Relaxed surfaces of FePd (P4/nmm)

Miller indices refer to the conventional cell with roughly a = 2.8 Å, c = 7.1 Å. A slab's termination, or an adsorbate's site, needn't be the most stable one. Unless it was free, the lattice is the bulk crystal's, which may come from another functional.

A (001) slab (4 Fe and 4 Pd atoms, net moment 13.2 μB), relaxed in RPBE:
8
Lattice="2.9009 0 0 0 2.9009 0 0 0 25.8777" pbc="T T F"
Pd 2.176 2.176 7.124
Fe 0.725 0.725 8.752
Fe 2.176 2.176 10.274
Pd 0.725 0.725 11.916
Pd 2.176 2.176 13.962
Fe 0.725 0.725 15.604
Fe 2.176 2.176 17.126
Pd 0.725 0.725 18.754

A (001) slab with O added as an adsorbate (20 Fe, 1 O and 20 Pd atoms, net moment 66.2 μB), relaxed in RPBE with the first 20 atoms held:
41
Lattice="2.9009 5.8018 0 -5.8018 2.9009 0 0 0 25.8777" pbc="T T F"
Pd -3.626 2.176 5.874
Pd -0.725 2.176 5.874
Pd -3.626 5.077 5.874
Pd -0.725 5.077 5.874
Pd 2.176 5.077 5.874
Fe -5.077 3.626 7.502
Fe -2.176 3.626 7.502
Fe 0.725 3.626 7.502
Fe -2.176 6.527 7.502
Fe 0.725 6.527 7.502
Fe -3.626 2.176 9.024
Fe -0.725 2.176 9.024
Fe -3.626 5.077 9.024
Fe -0.725 5.077 9.024
Fe 2.176 5.077 9.024
Pd -5.077 3.626 10.666
Pd -2.176 3.626 10.666
Pd 0.725 3.626 10.666
Pd -2.176 6.527 10.666
Pd 0.725 6.527 10.666
Pd -3.626 2.176 12.697
Pd -0.728 2.169 12.716
Pd -3.62 5.074 12.716
Pd -0.732 5.079 12.716
Pd 2.178 5.083 12.716
Fe 0.725 3.626 14.321
Fe -5.061 3.607 14.362
Fe -2.194 3.611 14.362
Fe -2.157 6.542 14.362
Fe 0.71 6.546 14.362
Fe -0.716 2.188 15.846
Fe -3.638 5.086 15.846
Fe -0.713 5.067 15.846
Fe 2.166 5.064 15.846
Fe -3.626 2.176 16.002
Pd 0.725 3.626 17.497
Pd -5.123 3.718 17.515
Pd -2.084 3.673 17.515
Pd 0.772 6.435 17.515
Pd -2.267 6.481 17.515
O -3.626 2.176 18.055

A (001) slab (20 Fe and 20 Pd atoms, net moment 66.6 μB), relaxed in RPBE with the first 20 atoms held:
40
Lattice="2.9009 5.8018 0 -5.8018 2.9009 0 0 0 25.8777" pbc="T T F"
Pd -3.626 2.176 5.874
Pd -0.725 2.176 5.874
Pd -3.626 5.077 5.874
Pd -0.725 5.077 5.874
Pd 2.176 5.077 5.874
Fe -5.077 3.626 7.502
Fe -2.176 3.626 7.502
Fe 0.725 3.626 7.502
Fe -2.176 6.527 7.502
Fe 0.725 6.527 7.502
Fe -3.626 2.176 9.024
Fe -0.725 2.176 9.024
Fe -3.626 5.077 9.024
Fe -0.725 5.077 9.024
Fe 2.176 5.077 9.024
Pd -5.077 3.626 10.666
Pd -2.176 3.626 10.666
Pd 0.725 3.626 10.666
Pd -2.176 6.527 10.666
Pd 0.725 6.527 10.666
Pd -3.626 2.176 12.716
Pd -0.726 2.175 12.715
Pd -3.626 5.076 12.715
Pd -0.726 5.077 12.715
Pd 2.177 5.077 12.715
Fe -5.077 3.627 14.35
Fe -2.174 3.627 14.35
Fe 0.725 3.626 14.349
Fe -2.177 6.526 14.35
Fe 0.726 6.526 14.35
Fe -3.626 2.176 15.87
Fe -0.724 2.177 15.877
Fe -3.627 5.078 15.877
Fe -0.724 5.075 15.877
Fe 2.174 5.075 15.877
Pd -5.075 3.623 17.497
Pd -2.179 3.625 17.497
Pd 0.725 3.626 17.502
Pd -2.173 6.528 17.497
Pd 0.724 6.53 17.497
